Relaxed surfaces of SrPbIn2Ge8N14 (P-4)

Miller indices refer to the conventional cell with roughly a = 6.2 Å, c = 8.7 Å. A slab's termination, or an adsorbate's site, needn't be the most stable one. Unless it was free, the lattice is the bulk crystal's, which may come from another functional.

A (100) slab (16 Ge, 4 In, 28 N, 2 Pb and 2 Sr atoms), relaxed in r2SCAN with the first 20 atoms held:
52
Lattice="6.1402 0 0 0 8.7431 0 0 0 27.8845" pbc="T T F"
N 0 0 12.417
In 3.07 2.183 12.417
Sr 0 4.372 12.417
N 3.07 4.416 12.417
Ge 1.595 7.602 12.358
N 3.07 8.694 12.417
Ge 4.546 7.602 12.476
N 4.784 2.296 13.84
N 1.423 6.447 13.773
Ge 3.002 5.508 13.891
Ge 0.059 1.141 14.012
N 4.441 6.64 14.044
N 1.627 2.103 14.117
Ge 4.666 3.235 15.419
N 0 0.049 15.487
Pb 3.07 0 15.487
N 0 4.327 15.487
N 3.07 4.372 15.487
In 0 6.56 15.487
Ge 1.474 3.235 15.555
N 4.678 2.09 7.801
Ge 0.119 1.304 8.001
N 1.7 2.104 8.028
Pb 3.261 0.529 9.012
Ge 4.622 3.344 9.19
N 0.014 8.68 9.232
N 6.118 4.427 9.276
Ge 1.504 3.37 9.368
N 3.078 4.362 9.396
In 0.023 6.547 9.577
N 4.48 2.048 10.61
Ge 6.086 1.123 10.793
Ge 3.124 5.458 10.902
N 1.647 6.529 10.882
N 1.294 2.345 10.952
N 4.681 6.429 11.076
N 4.532 2.064 16.825
Ge 6.089 1.071 17.017
N 1.297 2.329 17.146
Ge 3.108 5.504 17.107
N 1.607 6.551 17.07
N 4.598 6.551 17.133
In 3.038 2.137 18.325
Sr 6.134 4.752 18.508
N 6.132 8.717 18.509
N 3.063 0.028 18.588
Ge 1.552 7.677 18.623
N 3.21 4.275 18.664
Ge 4.587 7.683 18.668
Ge 3.097 5.676 19.916
N 1.48 6.372 19.915
N 4.677 6.445 20.018

A (101) slab (24 Ge, 6 In, 42 N, 3 Pb and 3 Sr atoms), relaxed in r2SCAN with the first 30 atoms held:
78
Lattice="6.1402 0 0 0 10.6838 0 0 0 29.773" pbc="T T F"
In 0 0.075 12.023
In 3.07 5.412 12.02
Ge 0.059 3.643 12.726
Ge 3.138 8.98 12.725
N 4.784 4.688 13.25
N 0 1.902 13.306
Pb 3.07 1.862 13.278
Sr 0 7.204 13.278
N 3.07 7.24 13.304
N 1.699 9.995 13.25
N 1.627 4.371 13.365
N 4.717 9.681 13.361
Ge 6.081 1.947 15.141
Ge 4.666 4.548 15.082
Ge 3.002 7.286 15.137
Ge 1.595 9.881 15.086
Ge 1.474 4.47 15.193
Ge 4.546 9.813 15.183
N 4.513 2.795 15.608
N 1.423 8.122 15.58
N 0 0.097 15.79
N 3.07 0.057 15.762
N 0 5.402 15.764
N 3.07 5.439 15.79
N 1.356 2.794 15.946
N 4.441 8.125 15.913
In 3.07 1.883 17.045
In 0 7.23 17.048
Ge 3.138 5.452 17.75
Ge 0.059 0.114 17.751
Ge 0.18 7.15 7.928
Ge 3.103 1.765 7.953
N 1.656 2.807 8.155
N 5.071 8.414 8.166
N 2.808 0.025 8.314
N 4.758 2.335 8.334
N 5.885 5.442 8.292
Sr 0.077 0.126 8.396
Pb 3.32 5.395 8.395
N 1.86 7.589 8.424
Ge 1.58 2.786 9.995
Ge 4.69 8.149 9.958
Ge 2.971 0.15 10.145
Ge 4.555 2.666 10.122
Ge 6.06 5.499 10.128
Ge 1.515 7.979 10.193
N 4.451 6.384 10.53
N 3.091 3.716 10.579
N 1.466 1.077 10.707
N 0.037 8.968 10.721
N 6.13 3.65 10.77
N 3.089 8.988 10.786
N 4.411 1.005 10.954
N 1.278 6.341 11.049
Pb 3.443 8.913 18.056
Sr 0.018 3.613 18.229
N 4.703 1.014 18.31
N 3.252 3.726 18.318
N 1.581 6.256 18.313
N 5.984 9.07 18.345
N 1.518 0.994 18.357
N 4.534 6.444 18.382
Ge 1.545 1.009 20.189
Ge 4.626 1.01 20.159
Ge 3.117 3.671 20.159
Ge 1.553 6.32 20.157
Ge 4.616 6.333 20.234
Ge 0 9.029 20.207
N 1.57 4.54 20.649
N 0.011 1.89 20.697
N 3.092 1.896 20.739
N 4.616 4.573 20.739
N 0.026 7.238 20.753
N 4.699 9.98 20.843
N 3.068 7.045 20.935
N 1.405 9.991 20.873
In 3.051 8.996 21.464
In 0.042 3.667 21.74

A (101) slab (24 Ge, 6 In, 42 N, 3 Pb and 3 Sr atoms), relaxed in r2SCAN with the first 30 atoms held:
78
Lattice="6.1402 0 0 0 10.6838 0 0 0 29.773" pbc="T T F"
In 0 0.075 12.023
In 3.07 5.412 12.02
Ge 0.059 3.643 12.726
Ge 3.138 8.98 12.725
N 4.784 4.688 13.25
N 0 1.902 13.306
Pb 3.07 1.862 13.278
Sr 0 7.204 13.278
N 3.07 7.24 13.304
N 1.699 9.995 13.25
N 1.627 4.371 13.365
N 4.717 9.681 13.361
Ge 6.081 1.947 15.141
Ge 4.666 4.548 15.082
Ge 3.002 7.286 15.137
Ge 1.595 9.881 15.086
Ge 1.474 4.47 15.193
Ge 4.546 9.813 15.183
N 4.513 2.795 15.608
N 1.423 8.122 15.58
N 0 0.097 15.79
N 3.07 0.057 15.762
N 0 5.402 15.764
N 3.07 5.439 15.79
N 1.356 2.794 15.946
N 4.441 8.125 15.913
In 3.07 1.883 17.045
In 0 7.23 17.048
Ge 3.138 5.452 17.75
Ge 0.059 0.114 17.751
Ge 0.195 7.154 7.926
Ge 3.084 1.758 7.954
N 1.589 2.725 8.16
N 5.08 8.413 8.162
N 2.838 0.01 8.315
N 4.726 2.373 8.316
N 5.895 5.445 8.289
Sr 0.064 0.16 8.4
Pb 3.337 5.403 8.392
N 1.871 7.586 8.429
Ge 1.575 2.781 9.998
Ge 4.695 8.151 9.955
Ge 2.979 0.15 10.146
Ge 4.549 2.675 10.111
Ge 6.067 5.501 10.128
Ge 1.519 7.983 10.194
N 4.45 6.381 10.519
N 3.083 3.726 10.562
N 1.485 1.079 10.73
N 0.04 8.968 10.721
N 6.127 3.651 10.767
N 3.095 8.988 10.786
N 4.431 1.009 10.93
N 1.278 6.345 11.052
Pb 3.445 8.909 18.058
Sr 0.02 3.61 18.243
N 4.702 1.013 18.309
N 3.251 3.726 18.316
N 1.583 6.261 18.312
N 5.984 9.07 18.344
N 1.52 0.991 18.356
N 4.533 6.447 18.381
Ge 1.545 1.011 20.189
Ge 4.628 1.012 20.159
Ge 3.118 3.671 20.159
Ge 1.553 6.317 20.158
Ge 4.618 6.331 20.234
Ge 0.001 9.028 20.207
N 1.566 4.536 20.642
N 0.011 1.896 20.689
N 3.093 1.896 20.737
N 4.624 4.568 20.729
N 0.027 7.238 20.752
N 4.7 9.981 20.843
N 3.069 7.041 20.938
N 1.405 9.991 20.873
In 3.051 8.995 21.457
In 0.044 3.666 21.756
